Relaxed structures: Fm-3m Al(110) on P-3m1 La2O2Se(0001)

5 cells of Al(110) on 4 of La2O2Se(0001), with [001] along [11-20]; the film is strained by +2.4% and +0.4% in the plane and −0.9% along its normal. The learned potential PET-MAD placed the film on the substrate, for up to three pairs of terminations. DFT then relaxed up to 6 Å on each side of the interface, with the rest of the substrate held and the rest of the film rigid, and the same atoms of each slab alone.

The interface (Al45La24O24Se12), relaxed in r2SCAN+rVV10:
105
Lattice="4.074 0 0 0 14.1128 0 0 0 46.08" pbc="T T F"
O 4.072 2.351 6.664
O 2.035 5.879 6.664
O 4.072 9.407 6.664
O 2.035 12.935 6.664
La 2.034 1.176 7.209
La 4.071 4.704 7.209
La 2.034 8.232 7.209
La 4.071 11.76 7.209
Se 4.073 0.003 9.289
Se 2.036 3.531 9.289
Se 4.073 7.059 9.289
Se 2.036 10.588 9.289
La 0 2.352 11.363
La 2.037 5.88 11.363
La 0 9.409 11.363
La 2.037 12.937 11.363
O 2.037 1.176 11.993
O 0 4.704 11.993
O 2.037 8.232 11.993
O 0 11.761 11.993
O 0 2.352 13.763
O 2.037 5.88 13.763
O 0 9.409 13.763
O 2.037 12.937 13.763
La 2.037 1.176 14.393
La 0 4.704 14.393
La 2.037 8.232 14.393
La 0 11.761 14.393
Se 0 0 16.454
Se 2.037 3.528 16.454
Se 0 7.056 16.454
Se 2.037 10.585 16.454
La 0 2.352 18.515
La 2.037 5.88 18.515
La 0 9.409 18.515
La 2.037 12.937 18.515
O 2.037 1.176 19.145
O 0 4.704 19.145
O 2.037 8.232 19.145
O 0 11.761 19.145
O 0 2.352 20.915
O 2.037 5.88 20.915
O 0 9.409 20.915
O 2.037 12.937 20.915
La 2.042 1.182 21.531
La 0.021 4.712 21.545
La 4.064 11.755 21.541
La 2.022 8.222 21.568
Se 4.07 0.001 23.582
Se 2.144 3.553 23.606
Se 4.001 6.967 23.625
Se 1.994 10.648 23.616
La 0.295 2.34 25.558
La 3.98 9.304 25.639
La 1.945 12.978 25.652
La 1.882 5.985 25.855
O 1.915 8.242 25.919
O 2.446 1.139 26.355
O 3.848 4.408 26.423
O 3.946 11.991 26.41
Al 3.106 1.081 28.131
Al 3.605 4.137 28.212
Al 3.689 12.232 28.221
Al 3.685 6.963 28.48
Al 3.592 9.603 28.772
Al 1.362 2.579 29.537
Al 1.599 5.408 29.612
Al 1.35 13.842 29.552
Al 1.571 11.09 29.773
Al 1.581 8.217 29.92
Al 3.498 1.183 31.088
Al 3.524 3.966 31.109
Al 3.588 6.77 31.235
Al 3.515 12.51 31.167
Al 3.582 9.676 31.37
Al 1.512 2.573 32.549
Al 1.512 5.376 32.571
Al 1.51 11.101 32.634
Al 1.5 13.921 32.563
Al 1.536 8.207 32.658
Al 3.552 1.181 34.039
Al 3.552 4.004 34.039
Al 3.552 6.827 34.039
Al 3.552 9.649 34.039
Al 3.552 12.472 34.039
Al 1.513 2.591 35.465
Al 1.513 5.413 35.465
Al 1.513 8.236 35.465
Al 1.513 11.058 35.465
Al 1.513 13.881 35.465
Al 3.551 1.178 36.813
Al 3.551 4.001 36.813
Al 3.551 6.823 36.813
Al 3.551 9.646 36.813
Al 3.551 12.469 36.813
Al 1.514 2.581 38.283
Al 1.514 5.404 38.283
Al 1.514 8.226 38.283
Al 1.514 11.049 38.283
Al 1.514 13.871 38.283
Al 3.551 1.168 39.561
Al 3.551 3.99 39.561
Al 3.551 6.813 39.561
Al 3.551 9.635 39.561
Al 3.551 12.458 39.561

The strained slab of Fm-3m Al(110) alone (Al45), relaxed in r2SCAN+rVV10:
45
Lattice="4.074 0 0 0 14.1128 0 0 0 25.6" pbc="T T F"
Al 3.537 1.175 7.156
Al 3.537 3.998 7.156
Al 3.537 6.821 7.156
Al 3.537 9.643 7.156
Al 3.537 12.466 7.156
Al 1.5 2.587 8.466
Al 1.5 5.41 8.466
Al 1.5 8.232 8.466
Al 1.5 11.055 8.466
Al 1.5 13.877 8.466
Al 3.537 1.177 9.952
Al 3.537 4 9.952
Al 3.537 6.822 9.952
Al 3.537 9.645 9.952
Al 3.537 12.467 9.952
Al 1.5 2.59 11.348
Al 1.5 5.412 11.348
Al 1.5 8.235 11.348
Al 1.5 11.057 11.348
Al 1.5 13.88 11.348
Al 3.538 1.181 12.792
Al 3.538 4.004 12.792
Al 3.538 6.826 12.792
Al 3.538 9.649 12.792
Al 3.538 12.471 12.792
Al 1.498 2.59 14.219
Al 1.498 5.413 14.219
Al 1.498 8.235 14.219
Al 1.498 11.058 14.219
Al 1.498 13.88 14.219
Al 3.537 1.178 15.566
Al 3.537 4.001 15.566
Al 3.537 6.823 15.566
Al 3.537 9.646 15.566
Al 3.537 12.468 15.566
Al 1.5 2.581 17.037
Al 1.5 5.403 17.037
Al 1.5 8.226 17.037
Al 1.5 11.048 17.037
Al 1.5 13.871 17.037
Al 3.537 1.167 18.315
Al 3.537 3.99 18.315
Al 3.537 6.812 18.315
Al 3.537 9.635 18.315
Al 3.537 12.458 18.315
